Relaxed structures from a DFT study of these cases:
- tetrakis(dimethylamido)hafnium adsorbed on a full inhibitor layer of aniline (bound by aniline + OH* → C6H6N* + H2O; 2.7 per nm²) on amorphous MoO3 with 4.1 OH per nm² (a model of molybdenum's native oxide)
- the reaction Hf(NMe2)4 → Hf(NMe2)3* + NMe2* (Hf(NMe2)4 = tetrakis(dimethylamido)hafnium) at a full inhibitor layer of aniline (bound by aniline + OH* → C6H6N* + H2O; 2.7 per nm²) on amorphous MoO3 with 4.1 OH per nm² (a model of molybdenum's native oxide)
- the reaction [C6H6N]* + Hf(NMe2)4 → NMe2* + [C6H6N]Hf(NMe2)3 (Hf(NMe2)4 = tetrakis(dimethylamido)hafnium) at a full inhibitor layer of aniline (bound by aniline + OH* → C6H6N* + H2O; 2.7 per nm²) on amorphous MoO3 with 4.1 OH per nm² (a model of molybdenum's native oxide)
- the reaction O-H* + Hf(NMe2)4 → O-Hf(NMe2)3* + HNMe2 (Hf(NMe2)4 = tetrakis(dimethylamido)hafnium) at a full inhibitor layer of aniline (bound by aniline + OH* → C6H6N* + H2O; 2.7 per nm²) on amorphous MoO3 with 4.1 OH per nm² (a model of molybdenum's native oxide)
- tetrakis(dimethylamido)hafnium adsorbed on a full inhibitor layer of aniline (bound by aniline + OH* → C6H6N* + H2O; 2.7 per nm²), less one molecule per cell, on amorphous MoO3 with 4.1 OH per nm² (a model of molybdenum's native oxide)
- the reaction O-H* + Hf(NMe2)4 → O-Hf(NMe2)3* + HNMe2 (Hf(NMe2)4 = tetrakis(dimethylamido)hafnium) at a full inhibitor layer of aniline (bound by aniline + OH* → C6H6N* + H2O; 2.7 per nm²), less one molecule per cell, on amorphous MoO3 with 4.1 OH per nm² (a model of molybdenum's native oxide)
- the reaction [C6H5N]H* + Hf(NMe2)4 → [C6H5N]Hf(NMe2)3* + HNMe2 (Hf(NMe2)4 = tetrakis(dimethylamido)hafnium) at a full inhibitor layer of aniline (bound by aniline + OH* → C6H6N* + H2O; 2.7 per nm²), less one molecule per cell, on amorphous MoO3 with 4.1 OH per nm² (a model of molybdenum's native oxide)

They can include metastable forms and reference structures, such as a clean host or a free molecule. Learned potentials proposed many of the starting structures, and made any amorphous part.

A slab (C26H45HfMo24N7O72), relaxed in r2SCAN+rVV10 with the first 43 atoms held:
175
Lattice="13 0 0 -6.5 11.2583 0 0 0 30" pbc="T T F"
O -2.151 4.494 6
O -0.95 9.185 7.229
O 8.567 1.091 7.396
Mo -2.117 4.834 7.626
O -1.539 6.527 7.747
O 6.435 5.624 7.984
O 9.152 5.327 8.115
O -0.499 4.087 8.322
O 10.257 3.019 8.43
O 5.813 8.746 8.506
O 2.169 2.164 8.592
O 3.189 4.625 8.637
Mo -1.074 8.255 8.609
O 0.763 7.199 8.722
Mo 8.963 1.84 8.828
O 2.924 8.847 8.979
O 7.749 3.328 9.081
Mo 7.602 5.463 9.164
O -2.623 8.65 9.317
O 4.824 2.537 9.488
Mo 2.947 3.269 9.6
O 0.022 9.267 9.84
O 9.829 0.616 9.915
O -0.38 1.605 9.937
O 7.693 7.056 9.885
Mo 1.635 8.255 9.87
Mo -0.291 3.282 9.985
O -5.095 9.765 10.029
O 7.378 1.193 10.089
Mo 6.277 8.704 10.109
O -2.503 11.09 10.23
Mo 6.331 2.698 10.397
O 1.331 3.843 10.587
O 6.424 4.612 10.554
O -1.199 6.78 10.633
O 5.244 7.024 10.683
O 5.21 9.742 10.908
Mo -3.538 9.984 10.949
O 9.081 5.018 10.977
O -1.529 3.874 11.064
O 2.178 7.141 11.236
O 3.85 4.557 11.278
O 2.118 9.838 11.312
O 2.923 2.047 11.463
Mo 9.072 0.241 11.638
O 9.147 2.432 11.679
Mo 4.873 5.792 11.9
O -2.719 8.564 11.996
O 6.051 2.493 12.072
Mo 9.686 4.036 12.273
Mo -1.516 7.2 12.255
O -4.097 10.871 12.356
O 7.106 8.33 12.475
O 10.374 0.144 12.68
O 0.117 7.778 12.757
O 7.643 0.573 12.912
O -2.101 5.66 12.913
O 6.156 5.225 13.016
O 3.895 6.715 13.109
Mo 2.786 1.674 13.155
Mo 1.989 7.245 13.242
O 4.633 0.783 13.256
O 0.882 1.781 13.41
O 11.151 2.967 13.517
O 8.604 4.322 13.616
Mo 6.245 1.184 13.899
O 3.316 3.107 13.857
O 1.496 5.904 14.138
Mo 7.227 8.359 14.201
O 2.228 8.573 14.28
Mo -0.62 2.125 14.464
O -1.926 7.678 14.464
O 6.408 2.794 14.658
O -4.315 9.16 14.738
Mo 6.683 4.771 14.864
O 7.413 6.681 14.894
O 2.848 0.698 15.033
O 5.829 9.172 14.967
O 11.804 0.6 15.191
O 6.319 0.114 15.26
O 5.243 5.14 15.613
O -0.087 3.126 15.725
H 2.998 9.866 15.717
H -1.233 10.415 15.697
H 8.695 6.423 15.93
Mo -2.312 7.943 16.107
O -2.022 9.898 16.084
O 10.121 2.901 16.249
O 7.847 4.43 16.332
O -3.459 6.334 16.446
Mo -3.836 10.882 16.421
H 0.897 9.524 16.478
N 3.482 9.953 16.614
Mo 5.408 10.313 16.65
O -5.592 10.831 16.559
H 4.904 2.837 16.831
O -0.966 7.439 16.954
Mo 9.551 4.23 17.12
H -0.887 4.381 17.186
H 6.693 1.206 17.341
O -3.733 8.905 17.327
H -4.587 8.491 17.51
C 1.264 9.587 17.495
H 11.097 1.28 17.61
C 2.644 9.771 17.699
O 3.18 0.509 17.763
N -1.638 4.715 17.794
O 5.893 9.199 17.826
C 4.886 3.152 17.881
H 4.674 4.219 17.917
N 11.69 0.525 17.955
H 6.371 5.516 18.118
H 7.298 7.001 18.214
H 0.892 5.2 18.321
C 6.492 1.45 18.394
H 4.058 2.604 18.352
H -0.662 9.409 18.401
N 6.129 2.836 18.533
C 0.401 9.516 18.572
H 5.675 0.792 18.718
O 8.899 3.725 18.693
C 6.588 6.371 18.775
C -1.172 5.407 18.891
H 5.664 6.953 18.884
H 7.389 1.207 18.972
C 3.128 9.807 19.024
C 12.395 0.904 19.081
C 0.212 5.558 19.087
H 4.184 9.905 19.218
H -5.806 10.44 19.154
H 11.27 2.725 19.311
C 0.427 0.116 19.623
C -0.923 2.121 19.71
H -3.126 5.827 19.717
C -2.054 5.91 19.861
C 0.882 9.591 19.876
Hf 7.207 3.924 20.015
N 7.138 5.938 20.042
C 2.248 9.714 20.091
H 3.382 3.976 20.162
C 0.694 6.15 20.239
H 9.226 1.494 20.434
H 1.764 6.266 20.37
H 4.417 5.399 20.459
H 8.183 7.716 20.476
C 1.124 0.558 20.734
H 4.253 1.749 20.708
H 0.194 9.536 20.711
C -0.221 2.55 20.821
C 4.141 4.411 20.832
C 7.443 7.034 20.925
N 5.302 3.565 20.95
C -1.555 6.497 21.015
H 2.641 9.751 21.101
H -4.568 11.208 21.123
C -0.183 6.611 21.218
H 6.55 7.634 21.152
C 0.814 1.774 21.338
H -0.478 3.499 21.277
C 4.942 2.245 21.411
H 5.832 1.623 21.526
C 9.058 1.823 21.462
N 8.223 3 21.5
H 3.652 4.534 21.81
H -2.247 6.871 21.76
H 10.044 2.01 21.908
H 7.856 6.664 21.866
H 8.599 0.985 22.011
H 0.2 7.076 22.119
H 1.372 2.114 22.202
H 4.423 2.298 22.379
C 8.017 3.485 22.847
H 7.362 4.363 22.851
H 8.965 3.773 23.324
H 7.54 2.725 23.487

A slab (C18H21Mo24N3O72), relaxed in r2SCAN+rVV10 with the first 43 atoms held:
138
Lattice="13 0 0 -6.5 11.2583 0 0 0 30" pbc="T T F"
O -2.151 4.494 6
O -0.95 9.185 7.229
O 8.567 1.091 7.396
Mo -2.117 4.834 7.626
O -1.539 6.527 7.747
O 6.435 5.624 7.984
O 9.152 5.327 8.115
O -0.499 4.087 8.322
O 10.257 3.019 8.43
O 5.813 8.746 8.506
O 2.169 2.164 8.592
O 3.189 4.625 8.637
Mo -1.074 8.255 8.609
O 0.763 7.199 8.722
Mo 8.963 1.84 8.828
O 2.924 8.847 8.979
O 7.749 3.328 9.081
Mo 7.602 5.463 9.164
O -2.623 8.65 9.317
O 4.824 2.537 9.488
Mo 2.947 3.269 9.6
O 0.022 9.267 9.84
O 9.829 0.616 9.915
O -0.38 1.605 9.937
O 7.693 7.056 9.885
Mo 1.635 8.255 9.87
Mo -0.291 3.282 9.985
O -5.095 9.765 10.029
O 7.378 1.193 10.089
Mo 6.277 8.704 10.109
O -2.503 11.09 10.23
Mo 6.331 2.698 10.397
O 1.331 3.843 10.587
O 6.424 4.612 10.554
O -1.199 6.78 10.633
O 5.244 7.024 10.683
O 5.21 9.742 10.908
Mo -3.538 9.984 10.949
O 9.081 5.018 10.977
O -1.529 3.874 11.064
O 2.178 7.141 11.236
O 3.85 4.557 11.278
O 2.118 9.838 11.312
O 2.918 2.03 11.431
Mo 9.054 0.247 11.626
O 9.109 2.434 11.674
Mo 4.885 5.782 11.899
O -2.716 8.57 11.996
O 6.035 2.509 12.07
Mo 9.672 4.031 12.279
Mo -1.517 7.206 12.257
O -4.11 10.872 12.349
O 7.107 8.306 12.435
O 10.346 0.167 12.681
O 0.126 7.773 12.753
O 7.586 0.547 12.877
O -2.118 5.683 12.927
Mo 2.713 1.687 13.129
O 6.133 5.181 13.07
O 3.907 6.709 13.087
O 4.624 0.788 13.244
Mo 1.984 7.249 13.235
O 0.813 1.799 13.317
O 11.084 2.976 13.518
O 8.585 4.333 13.606
O 3.26 3.123 13.809
Mo 6.219 1.189 13.871
O 1.52 5.912 14.152
Mo 7.202 8.35 14.166
O 2.252 8.585 14.251
Mo -0.67 2.102 14.426
O -1.879 7.76 14.482
O 6.409 2.838 14.621
O -4.32 9.087 14.739
O 2.759 0.716 14.932
Mo 6.677 4.721 14.913
O 7.309 6.668 14.856
O 5.821 9.204 14.894
O 11.761 0.591 15.155
O 6.322 0.182 15.259
O -0.091 3.093 15.673
O 5.229 5.053 15.67
H 3.029 9.781 15.684
H -1.282 10.547 15.715
H 8.625 6.535 15.915
O -2.098 10.048 16.049
Mo -2.385 8.097 16.084
O 7.821 4.543 16.258
O 9.997 2.922 16.367
O -3.523 6.489 16.42
H 0.894 9.753 16.417
Mo -3.891 11.026 16.428
N 3.503 9.845 16.587
Mo 5.407 10.273 16.644
O -5.646 10.968 16.554
H -0.773 4.442 16.871
O -1.085 7.659 17.031
Mo 9.716 4.42 17.138
O -3.803 9.092 17.329
C 1.251 9.742 17.438
H -4.671 8.709 17.524
H 10.798 1.076 17.649
N -1.429 4.822 17.56
O 3.125 0.774 17.668
C 2.638 9.725 17.66
O 6.019 9.154 17.757
H 1.171 4.93 17.855
N 11.522 0.427 17.96
H -0.691 9.863 18.322
C 0.374 9.797 18.504
C -0.779 5.401 18.637
O 9.137 4.208 18.711
C 0.624 5.368 18.683
C 3.113 9.66 18.985
C 12.181 0.9 19.076
H -5.818 10.61 19.135
H 4.172 9.583 19.181
H 10.818 2.554 19.323
C 0.313 0.253 19.601
C 11.706 2.066 19.706
H -2.57 6.04 19.653
C -1.489 5.985 19.694
H 2.375 5.841 19.808
C 1.293 5.875 19.782
C 0.851 9.774 19.812
C 2.218 9.682 20.042
H 0.158 9.817 20.642
C 0.962 0.785 20.7
C -0.634 2.584 20.804
C 0.584 6.431 20.844
C -0.804 6.487 20.789
H 1.847 0.291 21.081
H 2.598 9.638 21.056
C 0.502 1.953 21.302
H -1 3.495 21.263
H -1.362 6.935 21.603
H 1.113 6.836 21.697
H 1.027 2.37 22.152
